Relaxed structures from a DFT study of these cases:
- P in place of one Ir atom in the top plane of the stepped Ir(211) surface
- P in place of one Ir atom 0.7 Å below the stepped Ir(211) surface
- P in place of one Ir atom 2.2 Å below the stepped Ir(211) surface
- P in place of one Ir atom 4.6 Å below the stepped Ir(211) surface

They can include metastable forms, forms that only their symmetry keeps from distorting, and reference structures, such as a clean host or a free molecule. Many lattices were held, and may come from another functional. Learned potentials proposed many of the starting structures, and made any amorphous part.

A slab (55 Ir and 1 P atoms), relaxed in rev-vdW-DF2 with the first 16 atoms held:
56
Lattice="8.6346 0 0 -1.7269 8.4602 0 0 0 23.7" pbc="T T F"
Ir 4.317 1.762 5.5
Ir 6.044 3.878 5.5
Ir -0.864 5.993 5.5
Ir 0.864 8.108 5.5
Ir 6.908 1.41 6.288
Ir 0 3.525 6.288
Ir 1.727 5.64 6.288
Ir 3.454 7.755 6.288
Ir 0.864 1.058 7.076
Ir 2.59 3.173 7.076
Ir 4.317 5.288 7.076
Ir 6.044 7.403 7.076
Ir 3.454 0.705 7.865
Ir 5.181 2.82 7.865
Ir 6.908 4.935 7.865
Ir 0 7.05 7.865
Ir 6.061 0.333 8.628
Ir 7.791 2.449 8.624
Ir 0.885 4.567 8.624
Ir 2.613 6.685 8.628
Ir 1.738 2.106 9.428
Ir 3.47 4.22 9.432
Ir 5.191 6.337 9.434
Ir -1.713 8.447 9.432
Ir 4.328 1.756 10.205
Ir 6.05 3.872 10.202
Ir -0.856 5.989 10.202
Ir 0.872 8.099 10.205
Ir 6.923 1.411 10.962
Ir -0.001 3.526 11.002
Ir 1.729 5.626 10.962
Ir 3.46 7.75 10.982
Ir 0.87 1.056 11.787
Ir 2.593 3.166 11.787
Ir 4.313 5.288 11.79
Ir 6.043 7.407 11.79
Ir 3.457 0.703 12.545
Ir 5.175 2.824 12.54
Ir 6.905 4.938 12.54
Ir -0.004 7.056 12.54
Ir 7.787 2.431 13.316
Ir 0.902 4.575 13.316
Ir 6.072 0.321 13.354
Ir 2.627 6.678 13.355
Ir 1.75 2.097 14.205
Ir 3.47 4.226 14.194
Ir 5.22 6.313 14.175
Ir -1.72 8.446 14.194
Ir 4.316 1.77 14.863
Ir 6.033 3.872 14.854
Ir -0.86 6.006 14.854
Ir 0.856 8.109 14.863
P 3.295 7.884 15.404
Ir 6.934 1.524 15.594
Ir -0.059 3.574 15.57
Ir 1.621 5.592 15.594

A slab (55 Ir and 1 P atoms), relaxed in rev-vdW-DF2 with the first 16 atoms held:
56
Lattice="8.6346 0 0 -1.7269 8.4602 0 0 0 23.7" pbc="T T F"
Ir 4.317 1.762 5.5
Ir 6.044 3.878 5.5
Ir -0.864 5.993 5.5
Ir 0.864 8.108 5.5
Ir 6.908 1.41 6.288
Ir 0 3.525 6.288
Ir 1.727 5.64 6.288
Ir 3.454 7.755 6.288
Ir 0.864 1.058 7.076
Ir 2.59 3.173 7.076
Ir 4.317 5.288 7.076
Ir 6.044 7.403 7.076
Ir 3.454 0.705 7.865
Ir 5.181 2.82 7.865
Ir 6.908 4.935 7.865
Ir 0 7.05 7.865
Ir 6.062 0.333 8.623
Ir 7.785 2.454 8.632
Ir 0.883 4.571 8.631
Ir 2.613 6.685 8.624
Ir 1.733 2.1 9.414
Ir 3.466 4.219 9.428
Ir 5.194 6.338 9.432
Ir -1.71 8.452 9.413
Ir 4.332 1.755 10.207
Ir 6.051 3.868 10.211
Ir -0.853 5.987 10.206
Ir 0.872 8.099 10.204
Ir 6.918 1.402 10.974
Ir -0.006 3.527 10.998
Ir 1.737 5.634 10.977
Ir 3.467 7.746 10.987
Ir 2.577 3.153 11.75
Ir 0.866 1.049 11.778
Ir 4.32 5.286 11.775
Ir 6.045 7.409 11.768
Ir -0.003 7.048 12.54
Ir 3.465 0.695 12.558
Ir 5.178 2.827 12.553
Ir 6.893 4.943 12.562
Ir 7.782 2.454 13.309
Ir 0.892 4.578 13.322
Ir 6.063 0.312 13.375
Ir 2.624 6.711 13.361
Ir 3.445 4.17 14.135
Ir 1.742 2.08 14.19
Ir 5.194 6.363 14.179
Ir 6.911 8.442 14.185
Ir 4.339 1.717 14.845
Ir 0.864 8.099 14.833
Ir -0.816 6.014 14.874
Ir 6.008 3.905 14.976
Ir 6.897 1.516 15.551
Ir -0.059 3.581 15.567
Ir 1.712 5.603 15.591
P 4.162 5.348 16.008

A slab (55 Ir and 1 P atoms), relaxed in rev-vdW-DF2 with the first 16 atoms held:
56
Lattice="8.6346 0 0 -1.7269 8.4602 0 0 0 23.7" pbc="T T F"
Ir 4.317 1.762 5.5
Ir 6.044 3.878 5.5
Ir -0.864 5.993 5.5
Ir 0.864 8.108 5.5
Ir 6.908 1.41 6.288
Ir 0 3.525 6.288
Ir 1.727 5.64 6.288
Ir 3.454 7.755 6.288
Ir 0.864 1.058 7.076
Ir 2.59 3.173 7.076
Ir 4.317 5.288 7.076
Ir 6.044 7.403 7.076
Ir 3.454 0.705 7.865
Ir 5.181 2.82 7.865
Ir 6.908 4.935 7.865
Ir 0 7.05 7.865
Ir 6.062 0.341 8.623
Ir 7.796 2.454 8.617
Ir 0.889 4.567 8.627
Ir 2.615 6.68 8.619
Ir 1.742 2.104 9.432
Ir 3.47 4.218 9.433
Ir 5.189 6.337 9.431
Ir -1.72 8.455 9.429
Ir 4.323 1.759 10.212
Ir 6.054 3.876 10.193
Ir -0.864 5.99 10.209
Ir 0.863 8.09 10.183
Ir 6.915 1.415 10.968
Ir 0.007 3.533 10.985
Ir 1.737 5.639 10.977
Ir 3.458 7.751 10.97
Ir 0.871 1.056 11.779
Ir 2.595 3.17 11.794
Ir 4.316 5.285 11.793
Ir 6.055 7.395 11.778
Ir 6.895 4.927 12.535
Ir -0.005 7.053 12.522
Ir 3.456 0.703 12.572
Ir 5.164 2.791 12.611
Ir 6.11 0.312 13.277
Ir 7.797 2.461 13.307
Ir 0.9 4.584 13.333
Ir 2.629 6.71 13.354
Ir 1.738 2.095 14.219
Ir 3.471 4.268 14.219
Ir 5.2 6.332 14.174
Ir 6.907 8.455 14.189
P 4.076 1.922 14.694
Ir 6.111 3.883 14.886
Ir -0.881 5.984 14.873
Ir 0.736 8.023 14.858
Ir 6.913 1.449 15.547
Ir 3.222 8.269 15.496
Ir -0.009 3.582 15.582
Ir 1.664 5.702 15.591

A slab (55 Ir and 1 P atoms), relaxed in rev-vdW-DF2 with the first 16 atoms held:
56
Lattice="8.6346 0 0 -1.7269 8.4602 0 0 0 23.7" pbc="T T F"
Ir 4.317 1.762 5.5
Ir 6.044 3.878 5.5
Ir -0.864 5.993 5.5
Ir 0.864 8.108 5.5
Ir 6.908 1.41 6.288
Ir 0 3.525 6.288
Ir 1.727 5.64 6.288
Ir 3.454 7.755 6.288
Ir 0.864 1.058 7.076
Ir 2.59 3.173 7.076
Ir 4.317 5.288 7.076
Ir 6.044 7.403 7.076
Ir 3.454 0.705 7.865
Ir 5.181 2.82 7.865
Ir 6.908 4.935 7.865
Ir 0 7.05 7.865
Ir 6.059 0.334 8.627
Ir 7.787 2.443 8.625
Ir 0.883 4.563 8.624
Ir 2.608 6.679 8.62
Ir 1.741 2.101 9.43
Ir 3.466 4.22 9.428
Ir 5.191 6.338 9.428
Ir -1.712 8.45 9.424
Ir 4.325 1.757 10.213
Ir 6.054 3.875 10.195
Ir -0.863 5.994 10.208
Ir 0.869 8.102 10.201
Ir 6.907 1.4 10.975
Ir 0.004 3.517 10.961
Ir 1.723 5.637 10.984
Ir 3.457 7.749 10.975
Ir 0.863 1.057 11.788
Ir 2.599 3.17 11.796
Ir 4.331 5.282 11.779
Ir 6.058 7.398 11.783
Ir 6.907 4.939 12.515
Ir 3.485 0.718 12.58
Ir 5.166 2.808 12.575
Ir 0.009 7.087 12.569
Ir 6.064 0.33 13.3
Ir 7.763 2.425 13.349
Ir 0.861 4.56 13.312
Ir 2.603 6.691 13.303
Ir 1.707 2.133 14.116
Ir 3.469 4.23 14.125
Ir 0.019 0.008 14.191
Ir 5.24 6.346 14.184
Ir 6.055 3.936 14.813
Ir -0.869 5.991 14.857
Ir 0.936 8.213 14.915
Ir 6.606 1.496 15.558
Ir -0.071 3.583 15.576
Ir 1.628 5.6 15.574
Ir 3.439 7.384 15.658
P 4.416 1 16.015

A slab (55 Ir and 1 P atoms), relaxed in rev-vdW-DF2 with the first 16 atoms held:
56
Lattice="8.6346 0 0 -1.7269 8.4602 0 0 0 23.7" pbc="T T F"
Ir 4.317 1.762 5.5
Ir 6.044 3.878 5.5
Ir -0.864 5.993 5.5
Ir 0.864 8.108 5.5
Ir 6.908 1.41 6.288
Ir 0 3.525 6.288
Ir 1.727 5.64 6.288
Ir 3.454 7.755 6.288
Ir 0.864 1.058 7.076
Ir 2.59 3.173 7.076
Ir 4.317 5.288 7.076
Ir 6.044 7.403 7.076
Ir 3.454 0.705 7.865
Ir 5.181 2.82 7.865
Ir 6.908 4.935 7.865
Ir 0 7.05 7.865
Ir 6.063 0.338 8.624
Ir 7.791 2.448 8.616
Ir 0.885 4.566 8.63
Ir 2.614 6.682 8.616
Ir 1.744 2.098 9.431
Ir 3.474 4.217 9.431
Ir 5.191 6.338 9.43
Ir -1.718 8.452 9.429
Ir 4.33 1.753 10.212
Ir 6.056 3.871 10.199
Ir -0.869 5.997 10.215
Ir 0.872 8.098 10.199
Ir 6.91 1.407 10.974
Ir 0.007 3.529 10.962
Ir 1.724 5.632 10.962
Ir 3.457 7.754 10.974
Ir 0.87 1.049 11.782
Ir 2.603 3.163 11.794
Ir 4.327 5.283 11.782
Ir 6.039 7.407 11.793
Ir 6.898 4.935 12.538
Ir -0.002 7.06 12.538
Ir 3.477 0.721 12.592
Ir 5.17 2.795 12.592
Ir 6.041 0.355 13.337
Ir 7.803 2.434 13.304
Ir 0.885 4.565 13.331
Ir 2.629 6.673 13.305
Ir 1.736 2.094 14.13
Ir 3.476 4.225 14.13
Ir 5.19 6.334 14.184
Ir -1.714 8.453 14.184
Ir 6.076 3.895 14.833
Ir 0.853 8.073 14.833
Ir -0.858 5.988 14.865
Ir 6.757 1.484 15.592
Ir -0.035 3.565 15.563
Ir 1.68 5.665 15.563
Ir 3.35 7.888 15.592
P 5.78 0.568 17.363

A slab (55 Ir and 1 P atoms), relaxed in rev-vdW-DF2 with the first 16 atoms held:
56
Lattice="8.6346 0 0 -1.7269 8.4602 0 0 0 23.7" pbc="T T F"
Ir 4.317 1.762 5.5
Ir 6.044 3.878 5.5
Ir -0.864 5.993 5.5
Ir 0.864 8.108 5.5
Ir 6.908 1.41 6.288
Ir 0 3.525 6.288
Ir 1.727 5.64 6.288
Ir 3.454 7.755 6.288
Ir 0.864 1.058 7.076
Ir 2.59 3.173 7.076
Ir 4.317 5.288 7.076
Ir 6.044 7.403 7.076
Ir 3.454 0.705 7.865
Ir 5.181 2.82 7.865
Ir 6.908 4.935 7.865
Ir 0 7.05 7.865
Ir 6.067 0.334 8.622
Ir 7.788 2.448 8.622
Ir 0.878 4.57 8.621
Ir 2.613 6.685 8.621
Ir 1.741 2.102 9.43
Ir 3.469 4.22 9.43
Ir 5.196 6.343 9.439
Ir -1.721 8.446 9.439
Ir 4.343 1.741 10.207
Ir 6.049 3.872 10.207
Ir -0.858 5.988 10.203
Ir 0.869 8.104 10.206
Ir 6.929 1.406 10.979
Ir 0.019 3.523 10.962
Ir 1.733 5.622 10.962
Ir 3.462 7.735 10.979
Ir 0.842 1.044 11.788
Ir 2.602 3.163 11.783
Ir 4.326 5.311 11.788
Ir 6.031 7.414 11.847
Ir 3.461 0.698 12.537
Ir 5.188 2.814 12.538
Ir 6.902 4.939 12.534
Ir -0.005 7.056 12.534
Ir 7.834 2.488 13.301
Ir 0.893 4.559 13.311
Ir 2.583 6.632 13.301
P 5.696 0.638 13.545
Ir 1.726 2.105 14.2
Ir 3.464 4.233 14.199
Ir 5.21 6.297 14.202
Ir -1.673 8.441 14.202
Ir -0.857 5.987 14.849
Ir 6.05 3.861 14.871
Ir 0.881 8.106 14.871
Ir 4.246 1.821 14.958
Ir 6.888 1.394 15.46
Ir 3.467 7.778 15.46
Ir -0.053 3.561 15.565
Ir 1.681 5.685 15.565

A slab (55 Ir and 1 P atoms), relaxed in rev-vdW-DF2 with the first 16 atoms held:
56
Lattice="8.6346 0 0 -1.7269 8.4602 0 0 0 23.7" pbc="T T F"
Ir 4.317 1.762 5.5
Ir 6.044 3.878 5.5
Ir -0.864 5.993 5.5
Ir 0.864 8.108 5.5
Ir 6.908 1.41 6.288
Ir 0 3.525 6.288
Ir 1.727 5.64 6.288
Ir 3.454 7.755 6.288
Ir 0.864 1.058 7.076
Ir 2.59 3.173 7.076
Ir 4.317 5.288 7.076
Ir 6.044 7.403 7.076
Ir 3.454 0.705 7.865
Ir 5.181 2.82 7.865
Ir 6.908 4.935 7.865
Ir 0 7.05 7.865
Ir 6.064 0.333 8.627
Ir 7.788 2.446 8.625
Ir 0.878 4.566 8.623
Ir 2.613 6.682 8.618
Ir 1.739 2.102 9.431
Ir 3.47 4.218 9.43
Ir 5.195 6.342 9.439
Ir -1.719 8.446 9.434
Ir 4.336 1.748 10.213
Ir 6.053 3.871 10.202
Ir -0.856 5.985 10.201
Ir 0.872 8.101 10.202
Ir 6.918 1.413 10.974
Ir 0.015 3.519 10.979
Ir 1.728 5.622 10.961
Ir 3.441 7.734 10.984
Ir 0.861 1.054 11.781
Ir 2.601 3.166 11.792
Ir 4.323 5.296 11.783
Ir 6.019 7.418 11.825
Ir 3.46 0.713 12.536
Ir 5.166 2.819 12.547
Ir 6.918 4.931 12.53
Ir 0.007 7.052 12.533
Ir 7.787 2.444 13.312
Ir 0.902 4.558 13.326
Ir 2.59 6.659 13.286
P 6.509 0.265 13.62
Ir 1.75 2.102 14.211
Ir 3.483 4.245 14.212
Ir 5.231 6.285 14.198
Ir -1.616 8.438 14.208
Ir 4.286 1.801 14.833
Ir 6.049 3.868 14.856
Ir -0.826 5.986 14.851
Ir 0.961 8.112 14.862
Ir 3.477 7.865 15.416
Ir 6.839 1.516 15.592
Ir -0.042 3.569 15.564
Ir 1.709 5.692 15.559

A slab (55 Ir and 1 P atoms), relaxed in rev-vdW-DF2 with the first 16 atoms held:
56
Lattice="8.6346 0 0 -1.7269 8.4602 0 0 0 23.7" pbc="T T F"
Ir 4.317 1.762 5.5
Ir 6.044 3.878 5.5
Ir -0.864 5.993 5.5
Ir 0.864 8.108 5.5
Ir 6.908 1.41 6.288
Ir 0 3.525 6.288
Ir 1.727 5.64 6.288
Ir 3.454 7.755 6.288
Ir 0.864 1.058 7.076
Ir 2.59 3.173 7.076
Ir 4.317 5.288 7.076
Ir 6.044 7.403 7.076
Ir 3.454 0.705 7.865
Ir 5.181 2.82 7.865
Ir 6.908 4.935 7.865
Ir 0 7.05 7.865
Ir 6.065 0.335 8.63
Ir 7.787 2.443 8.625
Ir 0.874 4.574 8.622
Ir 2.618 6.687 8.626
Ir 1.742 2.108 9.422
Ir 3.464 4.216 9.422
Ir 5.192 6.342 9.436
Ir -1.722 8.45 9.435
Ir 4.34 1.744 10.215
Ir 6.055 3.871 10.201
Ir -0.858 5.988 10.208
Ir 0.872 8.098 10.201
Ir 6.922 1.4 11.011
Ir 0.008 3.524 10.973
Ir 1.729 5.632 10.973
Ir 3.467 7.743 11.011
Ir 0.863 1.061 11.764
Ir 2.597 3.167 11.791
Ir 4.314 5.287 11.764
Ir 6.027 7.417 11.8
Ir 3.484 0.699 12.54
Ir 5.192 2.791 12.54
Ir 6.892 4.947 12.534
Ir -0.015 7.063 12.534
Ir 7.787 2.437 13.31
Ir 0.876 4.572 13.329
Ir 2.624 6.688 13.31
Ir 0.021 0.007 14.165
Ir 1.747 2.1 14.204
Ir 3.472 4.213 14.203
Ir 5.179 6.323 14.164
Ir 4.359 1.728 14.795
Ir 6.031 3.866 14.83
Ir 0.872 8.124 14.829
Ir -0.852 5.983 14.888
Ir 6.846 1.416 15.463
Ir 3.436 7.814 15.463
Ir -0.057 3.553 15.555
Ir 1.688 5.691 15.554
P 5.768 7.628 16.083

A slab (55 Ir and 1 P atoms), relaxed in rev-vdW-DF2 with the first 16 atoms held:
56
Lattice="8.6346 0 0 -1.7269 8.4602 0 0 0 23.7" pbc="T T F"
Ir 4.317 1.762 5.5
Ir 6.044 3.878 5.5
Ir -0.864 5.993 5.5
Ir 0.864 8.108 5.5
Ir 6.908 1.41 6.288
Ir 0 3.525 6.288
Ir 1.727 5.64 6.288
Ir 3.454 7.755 6.288
Ir 0.864 1.058 7.076
Ir 2.59 3.173 7.076
Ir 4.317 5.288 7.076
Ir 6.044 7.403 7.076
Ir 3.454 0.705 7.865
Ir 5.181 2.82 7.865
Ir 6.908 4.935 7.865
Ir 0 7.05 7.865
Ir 6.067 0.332 8.616
Ir 7.796 2.45 8.616
Ir 0.889 4.561 8.651
Ir 2.617 6.676 8.652
Ir 1.74 2.116 9.438
Ir 5.182 6.333 9.438
Ir -1.718 8.453 9.437
Ir 3.466 4.22 9.458
Ir 4.327 1.756 10.202
Ir 6.052 3.87 10.202
Ir -0.852 5.98 10.211
Ir 0.878 8.099 10.211
P 1.586 5.751 10.73
Ir 6.918 1.402 10.981
Ir -0.003 3.482 10.992
Ir 3.497 7.768 10.992
Ir 0.874 1.048 11.8
Ir 2.604 3.16 11.8
Ir 4.333 5.277 11.801
Ir 6.056 7.395 11.801
Ir 3.46 0.689 12.546
Ir 5.18 2.821 12.539
Ir 6.925 4.933 12.547
Ir -0.004 7.053 12.561
Ir 6.081 0.331 13.328
Ir 7.8 2.436 13.328
Ir 0.9 4.575 13.291
Ir 2.605 6.665 13.291
Ir 1.752 2.097 14.205
Ir 3.462 4.224 14.182
Ir 5.204 6.324 14.205
Ir -1.711 8.447 14.212
Ir 4.33 1.758 14.861
Ir 6.052 3.866 14.862
Ir -0.855 5.989 14.874
Ir 0.869 8.1 14.873
Ir -0.052 3.565 15.548
Ir 3.405 7.798 15.548
Ir 6.861 1.449 15.586
Ir 1.675 5.683 15.562
